Relaxed surfaces of Ba3O8 (P21/m)

Miller indices refer to the conventional cell with roughly a = 5.4 Å, b = 5.3 Å, c = 13.4 Å, beta = 96.8°. A slab's termination, or an adsorbate's site, needn't be the most stable one. Unless it was free, the lattice is the bulk crystal's, which may come from another functional.

A (101) slab (18 Ba and 48 O atoms, net moment 12 μB), relaxed in r2SCAN with the first 34 atoms held:
66
Lattice="5.3397 0 0 0 15.0415 0 0 0 32.7897" pbc="T T F"
O 4.005 7.677 12.654
O 4.005 6.506 13.272
O 1.335 9.846 13.314
O 1.335 0.32 13.458
Ba 4.005 14.769 13.782
O 1.335 14.046 14.138
O 1.335 4.62 14.233
Ba 4.005 3.997 14.574
O 4.005 11.064 14.81
O 1.335 3.305 14.923
O 4.005 12.329 15.232
Ba 4.005 8.31 15.341
Ba 1.335 11.693 15.381
O 1.335 7.675 15.491
O 4.005 1.657 15.8
O 1.335 8.939 15.913
Ba 1.335 0.965 16.149
O 4.005 0.342 16.49
O 4.005 5.958 16.584
Ba 1.335 5.235 16.94
O 4.005 4.642 17.265
O 4.005 10.157 17.408
O 1.335 13.497 17.451
O 4.005 8.987 18.026
O 1.335 12.326 18.068
O 1.335 2.801 18.212
Ba 4.005 2.208 18.537
O 1.335 1.485 18.893
O 1.335 7.101 18.987
Ba 4.005 6.478 19.328
O 4.005 13.545 19.564
O 1.335 5.785 19.677
O 4.005 14.809 19.986
Ba 1.335 14.174 20.135
O 4.005 5.065 7.93
O 4.005 3.942 8.521
O 1.335 2.108 9.636
Ba 4.005 1.427 9.837
O 1.335 6.403 10.227
O 1.335 0.792 10.272
Ba 4.005 5.828 10.673
O 1.335 5.25 10.896
O 4.005 14.241 11.099
Ba 1.335 13.508 11.404
O 4.005 3.453 11.771
O 4.005 12.985 11.865
Ba 1.335 2.761 12.204
O 4.005 2.147 12.463
O 1.335 10.953 12.675
Ba 4.005 10.758 20.041
O 1.335 10.237 20.429
O 4.005 4.161 20.579
Ba 1.335 3.453 20.877
O 1.335 11.526 20.944
O 4.005 2.872 21.315
O 4.005 8.441 21.251
Ba 1.335 7.732 21.592
O 4.005 7.164 21.995
O 1.335 0.985 22.175
O 1.335 5.373 22.847
O 1.335 14.875 22.867
Ba 4.005 4.81 23.178
O 1.335 4.086 23.566
Ba 1.335 1.823 24.646
O 4.005 2.624 24.83
O 4.005 1.363 25.378
